Relaxed structures: amorphous Ti70Ta17Si13

A learned potential made each cell by melting and quenching, and DFT then relaxed it at 0 K.

A cell of the glass, with its volume free (Si13Ta16Ti68), relaxed in r2SCAN:
97
Lattice="11.7818 0 0 0 11.7818 0 0 0 11.7818" pbc="T T T"
Ti 11.392 4.506 0.116
Ti 7.219 10.835 0.171
Si 11.603 1.951 0.414
Ti 4.745 4.04 0.391
Ti 2.388 5.431 0.53
Ti 7.887 8.238 0.589
Ti 5.935 6.444 0.685
Si 5.348 9.101 0.82
Ti 9.707 11.721 0.796
Ti 6.831 2.176 1.025
Ti 8.353 4.861 0.962
Ta 1.697 0.151 1.106
Ti 4.114 1.506 1.064
Si 1.653 7.805 1.465
Ti 0.012 9.818 1.787
Ti 10.779 7.159 2.006
Ti 10.079 2.972 2.065
Ti 1.484 2.785 2.16
Ti 3.174 9.831 2.194
Ti 3.917 6.977 2.41
Ta 9.116 9.619 2.596
Ti 0.835 5.338 2.723
Ti 3.72 4.168 2.826
Si 8.29 7.009 2.83
Ti 5.485 11.339 2.753
Ti 11.25 0.774 2.856
Ti 8.113 0.513 3.076
Si 7.913 3.177 3.146
Ti 6.405 8.685 3.129
Ti 6.355 5.271 3.151
Ti 3.133 0.978 3.525
Ti 5.638 2.292 3.721
Si 1.3 10.863 3.726
Ta 9.538 5.057 3.932
Ti 1.23 8.24 4.018
Si 11.563 3.319 4.096
Si 2.63 6.002 4.483
Ti 10.066 7.91 4.709
Ti 2.203 3.507 4.821
Ta 10.45 10.866 4.808
Ti 4.598 7.662 4.884
Ti 9.571 1.929 4.987
Ti 0.863 1.194 5.246
Ta 3.534 10.599 5.174
Ti 0.19 5.775 5.293
Ta 7.166 6.641 5.337
Ta 4.901 4.807 5.43
Ti 7.896 9.675 5.381
Ti 6.272 0.163 5.518
Ti 7.497 3.751 5.583
Ti 4.069 2.011 6.039
Ti 0.798 10.086 6.276
Ti 2.575 8.043 6.433
Si 8.835 0.172 6.736
Ti 11.229 3.413 6.727
Ti 5.425 9.345 6.679
Ti 9.523 5.796 6.783
Ti 2.492 5.316 7.035
Ti 11.632 7.712 6.99
Si 2.302 0.164 7.088
Ta 11.369 0.607 7.573
Ti 6.388 2.065 7.587
Ti 9.8 9.702 7.63
Ti 7.61 7.853 7.719
Ti 1.906 2.621 7.838
Ti 4.801 6.947 7.758
Si 4.494 3.975 7.897
Ti 7.064 4.944 7.866
Ti 4.621 0.221 8.09
Ti 8.95 2.524 8.15
Ta 7.037 10.81 8.188
Ti 0.151 5.337 8.53
Ta 3.258 9.747 8.494
Ti 0.436 9.534 8.961
Ti 2.208 7.295 9.059
Ti 10.129 7.423 9.197
Ta 11.491 2.61 9.548
Ti 9.272 11.714 9.55
Ta 2.212 0.368 9.701
Ti 2.46 4.656 9.691
Ta 9.508 4.74 9.715
Ti 4.935 5.521 9.937
Ti 5.638 8.885 9.905
Si 8.221 9.206 9.86
Ti 4.457 2.349 9.952
Ta 6.752 0.975 10.159
Ti 7.44 6.574 10.196
Ta 6.975 3.802 10.378
Ta 11.625 11.652 10.682
Ti 0.441 7.092 11.067
Ti 4.407 11.125 11.093
Ti 9.171 2.366 11.24
Ti 1.9 9.683 11.178
Ti 2.107 2.726 11.291
Ti 10.312 9.236 11.345
Ti 3.661 7.591 11.36
Si 9.759 6.597 11.559

A cell of the glass, with its volume free (Si13Ta18Ti72), relaxed in r2SCAN:
103
Lattice="12.0301 0 0 0 12.0301 0 0 0 12.0301" pbc="T T T"
Ti 6.034 8.93 0.026
Ti 1.949 1.603 0.3
Ti 10.968 9.724 0.398
Si 3.315 9.03 0.519
Ti 6.248 4.02 0.683
Ti 6.787 0.287 0.752
Ti 11.087 3.004 0.963
Ta 9.119 5.09 0.997
Ti 4.852 6.53 1.049
Ti 0.991 7.93 1.535
Ti 1.442 10.702 1.503
Ti 9.473 0.159 1.649
Ti 4.32 1.599 1.64
Si 2.478 5.56 1.743
Ti 7.501 7.191 1.781
Ta 8.31 9.794 1.865
Ti 7.933 2.554 2.248
Ti 1.629 3.211 2.349
Ta 10.277 7.822 2.288
Ti 11.896 5.421 2.505
Si 5.684 8.786 2.549
Ti 4.035 10.839 2.461
Ti 11.674 1.132 2.596
Ti 4.578 4.17 2.812
Ti 3.13 7.944 3.017
Ti 7.117 4.994 3.091
Ta 1.879 0.433 3.436
Ti 11.3 10.297 3.354
Ti 6.621 11.299 3.387
Ti 10.163 3.408 3.685
Ti 5.817 1.861 3.957
Ti 5.207 6.718 4.081
Ti 9.496 6.062 4.165
Ti 8.74 0.907 4.305
Ti 2.36 5.163 4.282
Ti 7.627 8.238 4.262
Ti 3.239 2.534 4.505
Ta 0.562 7.62 4.471
Ta 1.99 10.018 4.793
Si 10.146 8.398 4.898
Ta 5.122 9.356 4.956
Ti 0.632 2.708 5.068
Ti 7.833 3.371 5.093
Si 11.724 5.166 5.11
Ti 4.072 11.873 5.103
Ti 11.408 0.282 5.161
Ti 8.746 10.489 5.198
Si 7.22 5.936 5.56
Ti 4.997 4.438 5.684
Ta 3.135 7.447 5.859
Ti 6.611 0.139 6.035
Si 10.121 2.42 6.127
Si 4.816 1.952 6.465
Ta 11.212 10.066 6.6
Ta 9.473 4.958 6.665
Ti 1.608 5.534 6.846
Ta 1.89 11.964 6.821
Ta 11.244 7.083 6.942
Ti 8.542 7.784 6.922
Ti 5.565 7.405 7.079
Ti 9.136 0.31 7.165
Ti 2.557 2.838 7.22
Ti 3.881 9.891 7.216
Ti 7.15 2.516 7.396
Ti 6.734 9.937 7.373
Ti 1.257 8.99 7.585
Ti 11.796 1.192 7.732
Ta 11.983 3.821 7.656
Si 4.028 5.355 7.805
Ta 6.92 5.153 8.032
Ti 4.571 0.281 8.486
Ti 9.059 10.077 8.645
Ta 9.499 3.03 8.708
Ti 2.548 7.179 8.812
Ti 4.89 3.143 8.93
Si 2.468 10.773 9.167
Ti 11.878 10.973 9.306
Ti 7.395 0.86 9.387
Ti 0.058 5.906 9.44
Ti 9.219 6.153 9.427
Ta 7.078 8.093 9.391
Ti 10.944 8.434 9.51
Ti 2.396 1.394 9.627
Ti 2.378 4.383 9.583
Si 10.014 0.656 9.666
Ti 4.198 8.878 9.971
Ti 6.245 10.686 10.126
Ti 11.963 2.475 10.234
Ti 4.928 5.857 10.177
Ti 7.327 3.776 10.312
Si 10.313 4.288 10.864
Ti 1.273 9.12 10.899
Ti 5.078 1.622 10.963
Ti 8.806 11.044 11.284
Si 7.179 6.247 11.435
Ti 2.557 6.696 11.395
Ti 3.636 11.383 11.445
Ti 8.977 2.019 11.607
Ti 8.825 8.221 11.569
Ti 11.643 0.274 11.824
Ta 11.171 6.807 11.807
Ti 0.827 4.575 11.933
Ta 3.623 3.959 11.974

A cell of the glass, with its volume free (Si13Ta16Ti68), relaxed in r2SCAN:
97
Lattice="11.7841 0 0 0 11.7841 0 0 0 11.7841" pbc="T T T"
Ti 7.013 0.588 0.022
Si 0.127 2.845 0.455
Si 9.227 10.862 0.482
Ti 5.942 6.05 0.746
Ti 7.852 8.416 0.801
Ti 2.473 11.665 1.037
Si 4.751 3.786 1.104
Ti 8.417 5.135 1.217
Ti 2.548 2.641 1.405
Ti 3.255 5.913 1.635
Ta 11.727 10.154 1.643
Ti 0.708 7.395 1.705
Si 7.924 2.435 1.821
Ti 2.636 8.934 1.759
Ti 5.207 8.329 1.887
Ti 0.693 4.761 2.082
Ti 5.414 1.644 2.241
Ti 10.077 6.83 2.169
Ti 7.206 10.907 2.38
Ti 9.574 0.606 2.52
Ti 0.559 1.173 2.698
Ti 10.228 3.427 2.777
Ta 4.492 10.836 2.752
Ti 9.334 9.482 2.904
Ta 6.513 4.301 3.002
Ti 7.495 7.177 3.073
Ti 3.627 3.942 3.638
Ti 2.152 6.715 3.894
Ti 4.934 6.406 4.035
Ti 1.849 10.451 3.958
Si 11.099 11.091 4.108
Ta 3.355 1.178 4.193
Ti 11.574 8.442 4.198
Si 3.817 8.79 4.194
Si 6.063 0.238 4.407
Ti 7.981 2.022 4.396
Ti 1.08 3.259 4.446
Ti 6.367 9.277 4.518
Ti 11.39 5.56 4.625
Ti 8.58 5.162 4.731
Ta 10.599 1.761 4.999
Ti 5.548 2.85 5.122
Ta 8.956 8.099 5.29
Ti 8.582 11.126 5.301
Ti 1.228 0.428 5.869
Ti 6.706 6.903 5.888
Ti 4.208 10.779 5.92
Ti 1.639 8.372 6.119
Si 3.152 3.14 6.153
Ti 1.853 5.44 6.284
Ti 4.274 7.815 6.554
Ti 10.282 4.067 6.682
Ti 4.969 5.038 6.748
Ti 10.993 10.317 6.747
Ti 6.479 0.909 6.793
Ti 7.655 3.452 6.838
Ti 11.008 7.251 6.891
Ti 0.765 2.801 7.234
Ti 6.437 9.367 7.342
Ta 9.772 1.335 7.523
Ti 8.469 6.06 7.619
Ti 2.169 10.293 7.748
Ti 3.232 1.024 7.751
Si 8.087 11.203 8.036
Ti 5.107 2.76 8.334
Ta 9.065 8.746 8.251
Ti 2.844 4.406 8.532
Ti 2.471 7.15 8.627
Ta 0.579 0.266 8.663
Ti 0.276 5.243 8.701
Ti 5.523 6.906 8.808
Si 6.75 4.6 9.001
Ti 0.012 8.95 8.95
Ta 5.48 11.641 9.054
Ta 4.213 9.244 9.162
Ti 7.598 1.701 9.354
Ta 9.242 4.131 9.388
Si 10.199 6.778 9.487
Ti 11.292 2.581 9.69
Ti 10.006 11.194 9.724
Si 2.941 11.572 10.089
Ta 2.081 2.292 10.224
Ti 7.41 9.957 10.257
Ti 4.545 4.677 10.497
Ti 7.856 6.52 10.493
Ti 0.67 7.07 10.902
Si 5.808 8.169 11.043
Ta 1.609 9.6 11.025
Ta 4.562 1.714 11.097
Ti 3.455 7.338 11.193
Ti 1.769 4.744 11.274
Ti 10.214 8.608 11.311
Ti 0.154 0.355 11.538
Ti 6.943 3.507 11.475
Ti 9.471 2.01 11.614
Ta 10.665 5.123 11.57
Ti 4.788 10.511 11.717

A cell of the glass, with its volume free (Si13Ta18Ti72), relaxed in r2SCAN:
103
Lattice="12.0282 0 0 0 12.0282 0 0 0 12.0282" pbc="T T T"
Si 4.263 0.914 0.16
Ti 6.291 6.533 0.246
Si 9.088 10.669 0.168
Ta 0.962 6.945 0.286
Ti 1.329 9.719 0.275
Ta 11.375 11.706 0.801
Si 10.554 3.632 0.921
Ta 7.698 4.018 0.921
Ti 3.657 8.118 1.008
Ta 9.036 1.37 1.054
Ti 7.21 9.086 1.069
Ta 10.854 8.765 1.161
Ti 2.158 0.087 1.369
Ti 6.234 1.678 1.442
Ti 9.372 6.216 1.359
Ta 4.904 10.691 1.38
Si 7.307 11.496 1.961
Ti 5.119 5.051 2.106
Ti 2.486 5.367 2.132
Ti 0.852 2.639 2.164
Ti 3.63 2.524 2.354
Ti 11.879 5.39 2.388
Ti 1.366 8.03 2.7
Ti 9.617 10.784 2.851
Ta 5.452 7.819 2.971
Ti 0.461 10.689 3.088
Ti 9.511 3.523 3.304
Ti 8.507 8.18 3.346
Ti 11.086 1.111 3.413
Ti 6.527 3.14 3.422
Ta 3.257 10.184 3.42
Ti 7.384 5.688 3.516
Ti 5.198 0.376 3.75
Ti 8.169 0.917 3.834
Si 10.006 5.953 3.991
Ti 11.013 8.411 4.133
Ta 6.635 10.187 4.098
Ta 2.249 0.892 4.208
Ti 2.119 3.894 4.431
Ta 3.244 6.995 4.4
Ti 5.041 4.984 4.895
Si 4.305 2.409 5.022
Ti 0.634 6.403 4.956
Ti 6.693 7.741 5.423
Ti 1.607 9.041 5.364
Ta 9.049 9.856 5.588
Ta 11.415 11.376 5.564
Ti 4.405 9.503 5.715
Ti 11.388 4.292 5.751
Ti 8.65 4.405 5.754
Ti 9.564 1.517 5.884
Ti 0.307 1.854 5.949
Ti 6.776 2.307 5.92
Ti 9.339 7.103 6.097
Si 7.403 11.844 6.136
Ti 2.11 11.484 6.508
Ti 4.866 0.293 6.686
Ti 4.519 6.918 6.79
Ti 2.047 5.025 6.897
Ti 2.636 2.312 7.073
Ti 11.372 9.136 7.101
Ti 6.834 5.632 7.256
Ti 5.047 3.623 7.438
Ti 6.683 9.666 7.378
Ti 11.644 6.412 7.526
Ti 2.102 7.632 7.75
Ti 9.653 11.372 7.865
Si 7.787 3.425 8.07
Ti 10.178 2.445 8.158
Ti 9.266 8.414 8.411
Ti 3.997 9.403 8.402
Ti 0.125 0.558 8.467
Ti 7.352 0.955 8.601
Ti 9.299 5.468 8.581
Ti 2.869 0.321 8.812
Ti 1.328 10.088 8.822
Ti 0.325 3.583 8.864
Si 5.481 11.279 9.179
Ti 3.327 4.028 9.334
Ti 4.436 6.6 9.321
Ti 6.99 7.396 9.372
Ti 4.911 1.774 9.681
Ti 1.371 5.839 9.675
Ti 7.928 10.258 9.796
Ti 6.315 4.506 9.947
Ta 11.833 8.01 9.938
Ta 9.396 0.567 10.345
Ti 10.918 10.3 10.304
Si 2.613 8.235 10.436
Ti 9.321 3.37 10.497
Si 1.086 11.767 10.8
Ti 5.412 8.976 10.883
Ti 3.524 10.869 10.915
Ta 2.33 2.059 11.004
Si 8.295 5.68 11
Ti 10.87 5.682 10.994
Ti 11.563 1.927 11.138
Si 7.189 2.193 11.08
Ta 9.067 8.098 11.177
Ti 6.589 11.772 11.499
Ta 3.557 5.732 11.634
Ti 4.852 3.415 11.976
Ti 1.022 4.236 11.967

A cell of the glass, with its volume free (Si13Ta16Ti68), relaxed in r2SCAN:
97
Lattice="11.775 0 0 0 11.775 0 0 0 11.775" pbc="T T T"
Ti 1.579 10.544 0.132
Ti 4.493 3.261 0.518
Si 6.309 5.003 0.654
Ta 10.376 3.561 0.758
Ta 7.537 2.77 0.914
Ta 8.774 8.603 0.895
Ti 4.48 10.658 0.87
Ti 10.635 10.94 0.945
Ta 7.66 11.308 0.985
Ta 2.836 1.083 1.207
Ta 6.256 7.516 1.186
Ti 3.754 5.905 1.261
Ti 10.736 6.336 1.365
Ti 0.282 1.778 1.922
Ti 1.573 7.867 1.949
Ti 5.465 1.41 2.248
Ta 1.182 4.812 2.263
Si 4.071 8.304 2.327
Ti 9.447 1.202 2.435
Ti 11.09 8.895 2.394
Ti 8.197 5.36 2.459
Ti 6.254 9.719 2.817
Ti 2.51 10.512 2.862
Ti 3.354 3.356 3.111
Ta 5.74 4.276 3.058
Si 8.997 10.302 3.116
Ti 10.55 4.126 3.315
Ti 8.722 7.648 3.664
Ti 11.706 11.292 3.778
Ti 5.921 7.13 3.885
Ti 8.006 2.966 4.007
Ti 2.86 6.513 3.964
Ti 11.734 6.535 3.973
Ta 7.192 0.323 4.058
Ti 1.874 1.503 4.066
Ti 4.51 0.087 4.269
Si 10.968 1.931 4.404
Ti 1.064 8.932 4.742
Ti 4.11 9.07 4.89
Ti 1.135 4.108 5
Si 4.167 4.736 5.245
Ti 10.073 9.188 5.323
Ta 7.112 9.45 5.285
Ti 9.486 0.131 5.444
Ti 5.466 2.496 5.375
Ti 9.49 5.328 5.355
Ti 6.931 5.067 5.703
Ta 2.43 11.305 5.727
Ti 2.941 2.335 6.414
Ti 9.285 2.69 6.449
Ti 5.024 7 6.379
Si 0.033 10.792 6.44
Ti 11.451 7.174 6.524
Ti 0.334 1.653 6.605
Ti 7.062 0.751 6.707
Ta 2.299 6.073 6.718
Ti 8.408 7.422 6.868
Ti 4.814 10.796 6.923
Ti 2.283 9.009 7.17
Ti 11.459 4.698 7.408
Si 6.793 3.256 7.576
Ti 8.347 10.19 7.571
Ta 4.36 4.366 7.805
Ti 6.177 8.81 8.138
Ti 10.246 0.194 8.189
Ti 4.948 1.554 8.309
Ti 8.832 4.793 8.277
Ti 10.972 9.196 8.331
Ti 6.485 6.088 8.413
Ti 1.502 0.003 8.485
Ta 1.699 3.443 8.651
Ti 3.809 7.598 8.765
Si 10.368 6.802 8.87
Ti 10.795 2.605 8.993
Ti 1.149 6.794 9.024
Si 6.312 11.274 9.015
Ti 7.935 1.514 9.154
Si 1.594 9.265 9.633
Ti 8.319 7.888 9.82
Ta 3.803 10.727 9.808
Ti 6.178 3.716 10.117
Ti 3.24 5.24 10.202
Ti 3.243 1.797 10.27
Ta 8.717 10.485 10.292
Si 11.342 10.878 10.27
Ti 11.264 4.946 10.362
Si 8.809 3.514 10.474
Ti 5.543 6.59 10.651
Ti 0.621 1.353 10.894
Ti 6.131 9.439 10.931
Ti 5.836 0.902 11.151
Ti 11.237 8.315 11.164
Ti 9.595 1.172 11.307
Ti 8.519 5.832 11.415
Ti 3.284 8.195 11.403
Ti 1.666 3.557 11.719
Si 1.337 6.315 11.732

A cell of the glass, with its volume free (Si13Ta18Ti72), relaxed in r2SCAN:
103
Lattice="12.0356 0 0 0 12.0356 0 0 0 12.0356" pbc="T T T"
Ti 3.036 2.908 0.202
Ti 1.455 6.034 0.304
Ti 4.449 6.725 0.313
Ta 2.177 8.742 0.426
Ti 0.007 10.418 0.593
Ti 9.56 0.372 0.809
Si 0.342 3.75 0.789
Ti 9.382 9.369 0.796
Ti 2.677 11.524 1.142
Si 5.412 11.315 1.23
Ti 7.241 6.156 1.342
Ti 6.281 8.843 1.331
Ti 7.077 1.367 1.383
Ta 10.006 5.181 1.647
Ta 11.512 7.568 1.558
Ti 5.917 3.783 1.888
Ti 1.509 1.872 2.231
Ti 10.723 2.422 2.205
Ti 3.263 4.644 2.281
Ta 4.319 1.512 2.471
Ti 8.011 10.87 2.54
Ta 2.395 7.197 2.71
Si 1.306 9.783 2.748
Ti 11.63 11.896 2.69
Ti 8.342 3.336 2.873
Ti 3.917 9.553 2.885
Ti 8.357 8.045 3.039
Ta 5.212 6.677 3.117
Ti 0.526 4.633 3.292
Ti 10.582 9.475 3.41
Ta 5.536 11.433 3.891
Ti 9.428 0.875 4.041
Si 0.205 7.153 4.085
Ti 7.494 5.566 4.163
Ti 10.023 6.12 4.201
Ti 2.368 11.917 4.154
Ti 6.639 1.772 4.339
Ti 5.141 4.193 4.357
Ta 2.78 2.87 4.505
Ta 0.206 1.651 4.637
Si 3.871 7.915 4.896
Ti 2.707 5.635 4.992
Ti 6.191 9.013 4.979
Ti 10.023 3.422 5.191
Ti 1.565 8.886 5.218
Ti 11.774 10.926 5.351
Ti 8.898 10.614 5.54
Ti 4.406 1.114 5.837
Si 0.677 3.869 5.839
Ti 8.134 7.702 5.837
Ta 10.705 8.404 5.987
Ti 3.835 10.31 6.03
Ta 5.62 6.234 6.247
Ti 7.215 3.709 6.268
Si 8.334 1.235 6.401
Ti 0.139 6.223 6.518
Ti 6.409 11.391 6.598
Ti 10.872 0.989 6.865
Ta 9.244 5.423 6.921
Ti 4.5 3.709 6.956
Ti 2.09 2.057 7.203
Ti 3.173 7.408 7.282
Ti 1.385 11.493 7.378
Ti 2.268 4.734 7.842
Ti 0.822 8.644 7.937
Ta 8.087 9.535 7.932
Ti 5.468 8.858 8.042
Ti 6.309 1.691 8.095
Ti 10.857 10.279 8.105
Ti 11.463 4.098 8.232
Ti 9.057 2.72 8.372
Ti 4.008 0.105 8.451
Si 3.128 9.766 8.471
Ti 7.548 6.916 8.612
Ta 10.421 7.245 8.653
Ti 8.718 12.003 8.699
Ti 6.742 4.17 8.914
Ta 4.895 6.001 9.031
Ti 0.179 1.341 9.099
Si 6.264 11.194 9.332
Ti 3.871 2.826 9.445
Ti 0.99 6.236 9.442
Si 9.249 5.011 9.553
Ti 3.117 7.811 10.078
Si 9.331 9.335 10.21
Ti 1.454 10.431 10.239
Ta 1.087 3.538 10.322
Ti 10.783 11.525 10.522
Ti 7.561 1.609 10.552
Ti 6.694 8.514 10.602
Ti 2.422 0.777 10.655
Si 3.165 5.052 10.683
Ti 10.337 2.548 10.907
Si 6.69 5.949 10.895
Ta 11.753 8.345 10.867
Ti 11.174 5.424 11.132
Ti 4.414 10.118 11.063
Ti 5.022 0.887 11.262
Ti 5.469 3.806 11.406
Ta 9.031 6.973 11.436
Ti 7.486 11.059 11.632
Ti 8.228 3.987 11.925
Ti 0.184 1.204 12.013
